Relaxed structures from a DFT study of benzene adsorbed on Ru(0001), with a quarter layer of O in hcp hollows (2×2)

They can include metastable forms and reference structures, such as a clean host or a free molecule. Learned potentials proposed many of the starting structures, and made any amorphous part.

A slab (C6H6O4Ru64), relaxed in r2SCAN+rVV10 with the first 32 atoms held:
80
Lattice="10.788 0 0 -5.394 9.3427 0 0 0 28" pbc="T T F"
Ru 0 1.557 5
Ru 2.697 1.557 5
Ru 5.394 1.557 5
Ru 8.091 1.557 5
Ru -1.349 3.893 5
Ru 1.349 3.893 5
Ru 4.045 3.893 5
Ru 6.743 3.893 5
Ru -2.697 6.229 5
Ru 0 6.229 5
Ru 2.697 6.229 5
Ru 5.394 6.229 5
Ru -4.045 8.564 5
Ru -1.349 8.564 5
Ru 1.349 8.564 5
Ru 4.045 8.564 5
Ru 1.349 0.779 7.126
Ru 4.045 0.779 7.126
Ru 6.743 0.779 7.126
Ru 9.44 0.779 7.126
Ru 0 3.114 7.126
Ru 2.697 3.114 7.126
Ru 5.394 3.114 7.126
Ru 8.091 3.114 7.126
Ru -1.349 5.45 7.126
Ru 1.349 5.45 7.126
Ru 4.045 5.45 7.126
Ru 6.743 5.45 7.126
Ru -2.697 7.786 7.126
Ru 0 7.786 7.126
Ru 2.697 7.786 7.126
Ru 5.394 7.786 7.126
Ru 0.009 1.555 9.218
Ru 5.4 1.553 9.214
Ru -2.69 6.225 9.212
Ru 2.703 6.224 9.214
Ru 2.702 1.535 9.283
Ru 8.095 1.528 9.266
Ru -1.32 3.904 9.272
Ru 1.329 3.904 9.28
Ru 4.067 3.9 9.284
Ru 6.717 3.909 9.267
Ru 0.004 6.199 9.27
Ru 5.4 6.199 9.271
Ru -4.017 8.575 9.273
Ru -1.374 8.579 9.266
Ru 1.376 8.575 9.267
Ru 4.02 8.578 9.263
Ru 9.353 0.73 11.35
Ru 2.695 3.114 11.33
Ru 8.09 3.115 11.264
Ru 0 7.787 11.262
Ru 5.393 7.786 11.264
Ru 1.429 0.716 11.361
Ru 3.981 0.724 11.352
Ru 6.827 0.73 11.358
Ru -0.014 3.206 11.359
Ru 5.409 3.204 11.353
Ru -1.264 5.404 11.362
Ru 1.27 5.421 11.353
Ru 4.139 5.413 11.355
Ru 6.669 5.408 11.364
Ru -2.695 7.873 11.362
Ru 2.697 7.877 11.357
O -0.015 1.541 12.465
O 5.411 1.561 12.496
O -2.689 6.226 12.5
O 2.717 6.236 12.494
H 3.717 3.642 13.72
C 2.807 3.148 14.055
H 3.73 1.208 14.184
H 1.677 4.976 14.167
C 2.832 1.783 14.374
C 1.673 3.911 14.363
C 1.734 1.193 14.985
C 0.576 3.312 14.972
H 1.754 0.137 15.228
H -0.301 3.904 15.205
C 0.61 1.957 15.282
H -0.249 1.492 15.752

A slab (C6H6O4Ru64), relaxed in rev-vdW-DF2 with the first 32 atoms held:
80
Lattice="10.8452 0 0 -5.4226 9.3922 0 0 0 28.1484" pbc="T T F"
Ru 0 1.565 5.027
Ru 2.711 1.565 5.027
Ru 5.423 1.565 5.027
Ru 8.134 1.565 5.027
Ru -1.356 3.914 5.027
Ru 1.356 3.914 5.027
Ru 4.066 3.914 5.027
Ru 6.779 3.914 5.027
Ru -2.711 6.262 5.027
Ru 0 6.262 5.027
Ru 2.711 6.262 5.027
Ru 5.423 6.262 5.027
Ru -4.066 8.609 5.027
Ru -1.356 8.609 5.027
Ru 1.356 8.609 5.027
Ru 4.066 8.609 5.027
Ru 1.356 0.783 7.164
Ru 4.066 0.783 7.164
Ru 6.779 0.783 7.164
Ru 9.49 0.783 7.164
Ru 0 3.131 7.164
Ru 2.711 3.131 7.164
Ru 5.423 3.131 7.164
Ru 8.134 3.131 7.164
Ru -1.356 5.479 7.164
Ru 1.356 5.479 7.164
Ru 4.066 5.479 7.164
Ru 6.779 5.479 7.164
Ru -2.711 7.827 7.164
Ru 0 7.827 7.164
Ru 2.711 7.827 7.164
Ru 5.423 7.827 7.164
Ru 2.717 1.528 9.342
Ru 8.139 1.531 9.281
Ru 0.017 1.555 9.277
Ru 5.414 1.557 9.275
Ru -1.323 3.927 9.281
Ru 1.347 3.924 9.301
Ru 4.078 3.919 9.305
Ru 6.748 3.931 9.282
Ru 0.008 6.248 9.302
Ru 5.423 6.249 9.305
Ru -2.708 6.274 9.275
Ru 2.716 6.259 9.253
Ru -4.031 8.623 9.342
Ru -1.389 8.63 9.339
Ru 1.372 8.61 9.302
Ru 4.054 8.613 9.301
Ru 2.711 3.147 11.335
Ru 8.131 3.132 11.28
Ru 0.01 7.821 11.331
Ru 5.409 7.82 11.335
Ru 6.883 0.73 11.378
Ru 9.387 0.734 11.378
Ru -0.009 3.243 11.378
Ru 5.43 3.245 11.38
Ru -1.257 5.414 11.378
Ru 1.283 5.439 11.404
Ru 4.142 5.436 11.406
Ru 6.684 5.416 11.38
Ru 2.71 7.91 11.404
Ru 1.341 0.791 11.638
Ru 4.084 0.799 11.646
Ru -2.715 7.804 11.646
O -0.277 1.724 12.576
O 5.704 1.723 12.575
O -2.706 5.94 12.575
O 2.716 6.259 12.562
C 1.278 0.001 13.724
C 4.148 0.009 13.725
C 1.988 1.238 13.725
C 3.431 1.243 13.725
C -3.421 8.144 13.726
C -1.993 8.149 13.724
H 1.471 2.143 14.049
H -5.187 9.382 14.047
H 5.188 0.002 14.052
H 3.94 2.151 14.053
H -3.947 7.247 14.056
H -1.461 7.254 14.05

A slab (C6H6O4Ru64), relaxed in vdW-DF2 with the first 32 atoms held:
80
Lattice="11.1785 0 0 -5.5893 9.6809 0 0 0 29.0136" pbc="T T F"
Ru 0 1.613 5.181
Ru 2.795 1.613 5.181
Ru 5.589 1.613 5.181
Ru 8.384 1.613 5.181
Ru -1.398 4.034 5.181
Ru 1.398 4.034 5.181
Ru 4.191 4.034 5.181
Ru 6.987 4.034 5.181
Ru -2.795 6.455 5.181
Ru 0 6.455 5.181
Ru 2.795 6.455 5.181
Ru 5.589 6.455 5.181
Ru -4.191 8.874 5.181
Ru -1.398 8.874 5.181
Ru 1.398 8.874 5.181
Ru 4.191 8.874 5.181
Ru 1.398 0.807 7.384
Ru 4.191 0.807 7.384
Ru 6.987 0.807 7.384
Ru 9.782 0.807 7.384
Ru 0 3.227 7.384
Ru 2.795 3.227 7.384
Ru 5.589 3.227 7.384
Ru 8.384 3.227 7.384
Ru -1.398 5.647 7.384
Ru 1.398 5.647 7.384
Ru 4.191 5.647 7.384
Ru 6.987 5.647 7.384
Ru -2.795 8.068 7.384
Ru 0 8.068 7.384
Ru 2.795 8.068 7.384
Ru 5.589 8.068 7.384
Ru 0.007 1.61 9.544
Ru 5.594 1.61 9.543
Ru -2.789 6.452 9.544
Ru 2.8 6.451 9.543
Ru 2.799 1.581 9.612
Ru 8.388 1.579 9.607
Ru -1.365 4.048 9.606
Ru 4.222 4.047 9.61
Ru 1.368 4.051 9.605
Ru 6.956 4.052 9.602
Ru 0.004 6.422 9.609
Ru 5.593 6.421 9.61
Ru -4.161 8.887 9.612
Ru -1.427 8.892 9.607
Ru 1.428 8.887 9.61
Ru 4.163 8.891 9.605
Ru 2.793 3.23 11.67
Ru 8.382 3.229 11.665
Ru -0.001 8.068 11.67
Ru 5.586 8.068 11.67
Ru 1.494 0.751 11.781
Ru 4.103 0.757 11.78
Ru 7.087 0.751 11.777
Ru 9.69 0.757 11.775
Ru -0.002 3.332 11.775
Ru 5.589 3.332 11.776
Ru -1.299 5.589 11.777
Ru 1.309 5.598 11.779
Ru 4.288 5.592 11.781
Ru 6.896 5.595 11.776
Ru -2.796 8.169 11.78
Ru 2.794 8.169 11.78
O -0.006 1.618 12.898
O 5.609 1.618 12.898
O -2.788 6.436 12.898
O 2.801 6.45 12.909
H 0.319 0.066 15.447
H 4.089 2.139 15.446
H 1.6 2.188 15.45
H -1.589 7.517 15.44
H -4.068 7.566 15.444
H -0.302 9.649 15.443
C 1.402 0.04 15.454
C 2.126 1.241 15.455
C 3.526 1.214 15.454
C -3.511 8.495 15.452
C -2.109 8.468 15.45
C -1.386 9.667 15.451
